Relaxed surfaces of CsGa3Te4 (Cmmm)

Miller indices refer to the conventional cell with roughly a = 24.2 Å, b = 10.8 Å, c = 4.2 Å. A slab's termination, or an adsorbate's site, needn't be the most stable one. Unless it was free, the lattice is the bulk crystal's, which may come from another functional.

A (110) slab (4 Cs, 12 Ga and 16 Te atoms), relaxed in r2SCAN+rVV10 with the first 16 atoms held:
32
Lattice="4.1661 0 0 0 13.1172 0 0 0 34.6931" pbc="T T F"
Ga 0 2.36 12.601
Te 2.083 4.09 12.734
Ga 0 11.793 14.31
Ga 2.083 8.433 14.512
Te 0 1.216 14.96
Te 0 7.036 15.16
Te 2.083 10.777 15.717
Cs 2.083 4.174 16.488
Cs 2.083 0.472 18.205
Te 2.083 6.986 18.976
Te 0 10.727 19.533
Te 0 3.43 19.733
Ga 2.083 9.33 20.181
Ga 0 5.97 20.383
Te 2.083 0.556 21.959
Ga 0 2.286 22.092
Cs 2.083 9.066 8.381
Te 2.083 2.273 8.94
Te 0 6.034 9.421
Te 0 11.894 9.737
Ga 2.083 4.619 10.131
Ga 0 1.303 10.373
Te 2.083 9.03 11.973
Ga 0 10.776 12.077
Ga 0 6.988 22.616
Te 2.083 8.733 22.72
Ga 0 3.343 24.32
Ga 2.083 0.027 24.562
Te 0 5.869 24.956
Te 0 11.729 25.272
Te 2.083 2.373 25.753
Cs 2.083 8.697 26.312

A (100) slab (2 Cs, 6 Ga and 8 Te atoms), relaxed in r2SCAN+rVV10:
16
Lattice="4.1661 0 0 0 11.0403 0 0 0 29.787" pbc="T T F"
Te 0 0 8.107
Ga 2.083 0 9.606
Te 2.083 2.049 11.349
Te 2.083 8.991 11.349
Cs 2.083 5.52 12.802
Ga 0 1.238 12.868
Ga 0 9.802 12.868
Te 0 2.923 14.893
Te 0 8.117 14.893
Ga 0 1.238 16.919
Ga 0 9.802 16.919
Cs 2.083 5.52 16.985
Te 2.083 2.049 18.438
Te 2.083 8.991 18.438
Ga 2.083 0 20.18
Te 0 0 21.68

A (111) slab (10 Cs, 30 Ga and 40 Te atoms), relaxed in r2SCAN+rVV10:
80
Lattice="11.8002 0 0 -5.1647 12.0576 0 0 0 35.3098" pbc="T T F"
Te -4.017 9.594 7.829
Cs -0.364 9.222 8.477
Te 11.019 0.895 8.64
Te 8.163 6.989 8.728
Ga 3.234 6.875 8.839
Te 3.994 4.272 9.008
Cs 7.517 2.871 9.586
Ga 6.988 10.995 9.957
Ga 0.495 2.32 10.331
Te 4.393 0.514 10.65
Ga 2.889 2.74 10.73
Te 5.243 9.181 10.817
Te 1.51 7.273 10.978
Ga 7.256 7.514 11.113
Te -1.165 3.991 11.636
Ga -2.911 11.343 11.554
Te -2.533 8.761 12.321
Te 6.633 5.518 12.645
Te 9.213 0.286 12.707
Ga 0.783 5.509 12.655
Te 2.775 3.832 13.217
Cs 0.921 10.13 13.215
Ga 5.34 10.143 13.287
Ga 10.63 2.222 13.691
Cs 6 2.047 13.953
Ga -4.194 9.841 14.149
Te -2.615 11.978 14.337
Ga 1.129 2.16 14.497
Te 3.857 8.325 14.583
Te 0.011 6.637 14.881
Ga 5.857 6.612 14.875
Te 9.115 3.416 15.552
Te 7.784 8.017 16.059
Te 5.106 4.762 16.53
Ga -0.71 4.845 16.583
Te 2.432 11.592 16.755
Te 1.26 3.107 16.996
Ga 3.975 9.466 17.014
Cs -0.741 9.415 17.222
Ga 9.223 1.494 17.435
Ga 6.271 9.304 17.875
Cs 4.434 1.383 18.088
Ga -0.281 1.331 18.296
Te 2.434 7.691 18.314
Te -3.903 11.263 18.555
Ga 4.404 5.952 18.727
Te -1.413 6.035 18.78
Te 7.71 2.78 19.251
Te 6.379 7.381 19.758
Te 3.683 4.16 20.429
Ga 9.637 4.186 20.435
Te -0.163 2.473 20.727
Ga 2.564 8.638 20.812
Te 1.144 10.877 20.973
Ga 7.887 0.957 21.16
Cs -2.307 8.75 21.357
Ga 4.864 8.575 21.619
Ga 10.154 0.654 22.022
Cs 2.773 0.668 22.095
Te 0.919 6.965 22.093
Te 6.281 10.512 22.603
Ga 2.91 5.289 22.654
Te 8.861 5.279 22.665
Te 6.226 2.037 22.989
Te 4.859 6.807 23.673
Ga 1.44 11.513 23.756
Ga 8.238 3.284 24.196
Te 2.184 3.525 24.331
Te 10.251 1.617 24.493
Ga 0.804 8.058 24.58
Te -0.699 10.284 24.66
Ga 3.198 8.478 24.979
Ga 3.341 11.86 25.353
Cs 7.977 7.926 25.724
Te -0.3 6.525 26.301
Ga 0.459 3.923 26.471
Te 7.331 3.808 26.582
Te 4.475 9.902 26.67
Cs 4.057 1.576 26.833
Te 7.711 1.204 27.481

A (221) slab (8 Cs, 24 Ga and 32 Te atoms), relaxed in r2SCAN+rVV10 with the first 26 atoms held:
64
Lattice="13.1172 0 0 4.6461 13.0279 0 0 0 28.8551" pbc="T T F"
Cs 13.59 5.842 12.277
Ga 5.97 8.848 12.486
Te 7.036 2.169 12.623
Te 8.736 11.999 12.574
Te 1.216 2.015 12.751
Te 3.43 8.348 12.901
Te 10.727 8.195 13.029
Te 13.673 11.392 13.079
Ga 11.793 1.515 13.167
Cs 4.174 4.522 13.375
Te 10.777 3.929 13.869
Ga 9.33 10.025 14.216
Ga 2.36 0.202 14.26
Ga 8.433 3.003 14.639
Ga 15.403 12.826 14.595
Te 6.986 9.099 14.986
Cs 13.59 8.506 15.48
Ga 5.97 11.513 15.688
Te 4.09 1.636 15.776
Te 7.036 4.833 15.826
Te 14.333 4.679 15.954
Te 16.547 11.013 16.104
Te 10.727 10.859 16.232
Te 9.027 1.029 16.281
Ga 11.793 4.18 16.369
Cs 4.174 7.186 16.578
Te 7.695 5.684 7.914
Cs 13.442 2.906 8.625
Cs 5.834 2.588 9.087
Te 15.083 9.402 9.295
Te 5.919 12.257 9.341
Te 8.392 9.24 9.363
Ga 6.307 7.374 9.486
Te 11.821 12.131 9.46
Te 9.863 5.299 9.605
Te 3.068 5.084 9.742
Ga 3.779 7.535 9.843
Ga 11.926 9.35 9.924
Te 10.73 1.352 10.661
Ga 16.97 12.264 10.779
Ga 9.245 7.41 11.045
Ga 6.983 10.628 11.109
Ga 8.361 0.264 11.391
Ga 15.653 10.446 11.637
Te 6.95 6.464 11.959
Te 10.805 6.566 16.763
Ga 2.116 2.585 17.229
Ga 9.388 12.75 17.474
Ga 10.773 2.434 17.788
Ga 8.543 5.665 17.776
Ga 0.786 0.755 18.06
Te 7.012 11.665 18.191
Ga 5.815 3.707 18.948
Ga 14.019 5.568 18.962
Te 7.902 7.795 19.143
Te 14.815 7.994 19.138
Cs 13.07 11.319 19.205
Ga 11.505 5.839 19.276
Te 11.834 0.737 19.513
Te 5.811 0.929 19.451
Te 9.445 3.926 19.529
Te 2.671 3.666 19.555
Cs 4.631 9.871 20.467
Te 10.298 7.836 20.56

A (601) slab (8 Cs, 24 Ga and 32 Te atoms), relaxed in r2SCAN+rVV10 with the first 22 atoms held:
64
Lattice="11.0403 0 0 5.5201 17.2568 0 0 0 29.605" pbc="T T F"
Ga 11.04 8.087 12.797
Cs 11.04 14.341 13.325
Te 2.889 0 13.366
Te 8.151 0 13.366
Cs 5.52 2.915 13.407
Ga 5.52 9.17 13.935
Te 5.52 6.6 14.256
Te 2.079 3.952 14.497
Te 8.961 3.952 14.497
Ga 1.231 1.4 14.837
Ga 9.809 1.4 14.837
Ga 4.289 12.839 14.768
Ga 6.751 12.839 14.768
Te 3.441 10.287 15.108
Te 7.599 10.287 15.108
Te 11.04 7.64 15.349
Ga 11.04 5.069 15.67
Cs 11.04 11.324 16.198
Te 8.41 14.239 16.239
Te 13.671 14.239 16.239
Cs 11.04 17.155 16.28
Ga 5.52 6.153 16.808
Te 5.521 12.588 8.508
Ga 5.519 15.014 9.029
Cs 5.519 0.912 9.308
Te 7.625 16.314 9.663
Te 14.454 16.314 9.663
Te 2.649 3.215 10.313
Te 8.389 3.213 10.313
Cs 5.518 6.045 10.429
Ga 5.521 12.05 11.085
Ga 1.29 1.225 11.173
Ga 9.749 1.225 11.173
Te 5.527 9.554 11.354
Te 8.9 7.113 11.647
Te 13.181 7.113 11.649
Ga 9.813 4.744 12.016
Ga 12.266 4.746 12.017
Ga 6.772 15.478 12.193
Ga 15.308 15.477 12.192
Te 7.714 13.036 12.261
Te 14.366 13.034 12.261
Te 11.041 10.707 12.556
Te 5.519 3.533 17.049
Te 2.194 1.205 17.344
Te 8.846 1.204 17.344
Ga 6.773 16.019 17.413
Ga 15.309 16.018 17.412
Ga 4.294 9.494 17.588
Ga 6.748 9.495 17.589
Te 3.379 7.126 17.956
Te 7.66 7.127 17.958
Te 11.033 4.685 18.251
Ga 4.23 13.014 18.432
Ga 6.812 13.015 18.432
Ga 11.04 2.189 18.52
Cs 11.042 8.194 19.176
Te 8.172 11.026 19.292
Te 13.911 11.025 19.292
Te 7.627 15.182 19.942
Te 14.456 15.182 19.941
Cs 11.041 13.328 20.297
Ga 5.521 16.482 20.576
Te 11.04 1.651 21.097

A (601) slab (12 Cs, 36 Ga and 48 Te atoms), relaxed in r2SCAN+rVV10 with the first 22 atoms held:
96
Lattice="11.0403 0 0 5.5201 17.2568 0 0 0 35.3503" pbc="T T F"
Ga 11.04 5.069 15.67
Cs 11.04 11.324 16.198
Te 8.41 14.239 16.239
Te 13.671 14.239 16.239
Cs 11.04 17.155 16.28
Ga 5.52 6.153 16.808
Te 5.52 3.583 17.129
Te 2.079 0.935 17.369
Te 8.961 0.935 17.369
Ga 4.289 9.822 17.641
Ga 6.751 9.822 17.641
Ga 6.751 15.64 17.709
Ga 15.329 15.64 17.709
Te 3.441 7.27 17.981
Te 7.599 7.27 17.981
Te 11.04 4.622 18.221
Ga 11.04 2.052 18.542
Cs 11.04 8.307 19.07
Te 8.41 11.222 19.111
Te 13.671 11.222 19.111
Cs 11.04 14.137 19.153
Ga 5.52 3.136 19.681
Te 5.508 12.538 8.571
Ga 5.509 14.982 9.026
Cs 5.511 0.999 9.108
Te 7.638 16.278 9.601
Te 14.422 16.275 9.607
Te 2.616 3.283 10.23
Te 8.413 3.277 10.232
Cs 5.526 6.115 10.251
Ga 1.255 1.247 11.017
Ga 9.772 1.243 11.021
Ga 5.516 12.037 11.152
Te 5.525 9.524 11.397
Te 8.898 7.158 11.684
Te 13.186 7.156 11.689
Ga 9.806 4.779 12.006
Ga 12.268 4.781 12.006
Ga 6.744 15.427 12.135
Ga 15.321 15.422 12.139
Te 7.677 13.002 12.353
Te 14.394 12.994 12.354
Te 11.047 10.818 12.556
Ga 11.041 8.275 12.753
Cs 11.036 14.402 12.97
Te 2.623 0.163 13.17
Te 8.407 0.161 13.174
Cs 5.517 3.036 13.213
Ga 5.523 9.108 13.953
Te 5.539 6.562 14.278
Te 2.132 4 14.505
Te 8.906 3.997 14.505
Ga 4.28 12.677 14.909
Ga 6.757 12.68 14.909
Ga 1.205 1.569 14.952
Ga 9.832 1.566 14.951
Te 3.4 10.163 15.137
Te 7.642 10.171 15.138
Te 11.036 7.626 15.379
Te 5.524 0.579 19.971
Te 7.64 15.298 20.214
Te 14.439 15.291 20.212
Ga 4.315 6.636 20.399
Ga 6.728 6.638 20.399
Ga 4.283 12.781 20.442
Ga 6.761 12.785 20.441
Te 3.388 4.205 20.845
Te 7.655 4.208 20.845
Te 11.021 1.643 21.072
Ga 5.518 16.353 21.397
Cs 11.044 5.168 22.138
Te 2.897 8.042 22.18
Te 8.153 8.043 22.176
Cs 11.045 11.06 22.38
Ga 11.039 17.186 22.597
Te 11.033 14.643 22.795
Te 7.686 12.468 22.997
Te 14.404 12.46 22.998
Ga 4.296 10.035 23.215
Ga 6.759 10.04 23.211
Ga 4.292 3.424 23.344
Ga 6.754 3.425 23.344
Te 3.375 1.049 23.661
Te 7.663 1.047 23.666
Te 5.515 15.938 23.953
Ga 5.524 13.425 24.198
Ga 4.265 6.958 24.333
Ga 6.788 6.962 24.329
Cs 11.035 2.09 25.099
Te 2.904 4.922 25.12
Te 8.148 4.928 25.119
Te 3.402 9.184 25.749
Te 7.658 9.186 25.743
Cs 11.049 7.205 26.243
Ga 5.531 10.48 26.324
Te 5.532 12.924 26.78

A (310) slab (4 Cs, 12 Ga and 16 Te atoms), relaxed in r2SCAN+rVV10 with the first 18 atoms held:
32
Lattice="4.1661 0 0 0 20.3921 0 0 0 33.71" pbc="T T F"
Ga 0 2.185 12.703
Te 0 12.877 14.632
Ga 0 18.207 14.565
Cs 2.083 5.673 15.198
Te 0 2.347 15.32
Te 2.083 16.635 15.299
Ga 2.083 11.979 15.883
Te 2.083 9.345 15.985
Ga 0 20.207 16.001
Ga 0 9.151 17.709
Te 2.083 20.012 17.725
Ga 2.083 17.379 17.827
Te 0 6.619 18.39
Te 2.083 12.722 18.411
Cs 2.083 3.293 18.512
Ga 0 11.15 19.145
Te 0 16.48 19.078
Ga 0 6.781 21.007
Te 0 3.939 8.196
Ga 2.083 2.986 9.368
Te 2.083 0.327 9.573
Ga 0 0.192 11.257
Te 2.083 3.745 11.977
Te 0 18.061 11.996
Cs 2.083 14.948 12.077
Cs 2.083 14.41 21.633
Te 2.083 5.221 21.733
Te 0 11.297 21.714
Ga 0 8.774 22.453
Te 2.083 8.639 24.137
Ga 2.083 5.98 24.342
Te 0 5.027 25.514

A (221) slab (8 Cs, 24 Ga and 32 Te atoms), relaxed in r2SCAN+rVV10 with the first 24 atoms held:
64
Lattice="13.1172 0 0 4.6461 13.0279 0 0 0 28.6972" pbc="T T F"
Te 3.43 8.348 12.017
Te 10.727 8.195 12.145
Te 13.673 11.392 12.194
Ga 11.793 1.515 12.282
Cs 4.174 4.522 12.491
Te 10.777 3.929 12.984
Ga 9.33 10.025 13.332
Ga 2.36 0.202 13.375
Ga 15.403 12.826 13.711
Ga 8.433 3.003 13.755
Te 6.986 9.099 14.102
Cs 13.59 8.506 14.595
Ga 5.97 11.513 14.804
Te 4.09 1.636 14.892
Te 7.036 4.833 14.941
Te 14.333 4.679 15.069
Te 16.547 11.013 15.219
Te 10.727 10.859 15.347
Te 9.027 1.029 15.397
Ga 11.793 4.18 15.485
Cs 4.174 7.186 15.693
Te 10.777 6.593 16.187
Ga 9.33 12.69 16.534
Ga 2.36 2.866 16.578
Cs 13.234 3.273 7.746
Te 15.082 10.885 8.21
Te 5.883 12.12 8.256
Te 8.817 9.487 8.375
Te 12.463 11.686 8.559
Cs 4.739 1.206 8.661
Te 3.184 5.211 8.689
Te 10.562 5.457 8.877
Cs 13.413 7.796 9.512
Te 10.828 1.422 9.818
Ga 9.553 7.513 9.845
Ga 4.502 6.845 9.965
Ga 7.191 10.642 10.006
Ga 17.442 12.622 10.229
Ga 8.523 0.31 10.499
Te 6.902 6.618 10.824
Ga 15.869 10.799 10.823
Te 1.167 1.679 11.577
Te 7.07 2.132 11.648
Ga 6.125 9.065 11.611
Te 8.769 12.066 11.722
Ga 10.685 2.438 16.795
Ga 8.39 5.653 17.022
Te 6.923 11.774 17.289
Ga 1.375 1.178 18.078
Te 4.015 4.313 18.198
Te 7.105 7.49 18.267
Te 6.267 0.568 18.395
Te 14.434 7.481 18.404
Ga 12.034 6.607 18.514
Te 9.067 3.598 18.613
Te 11.945 1.158 18.753
Ga 11.855 4.029 18.84
Cs 3.923 10.22 19.117
Ga 4.336 1.99 19.232
Cs 9.867 9.918 19.15
Ga 14.588 4.881 19.626
Te 2.385 1.098 20.547
Ga 8.147 5.831 20.485
Te 10.871 6.723 20.77
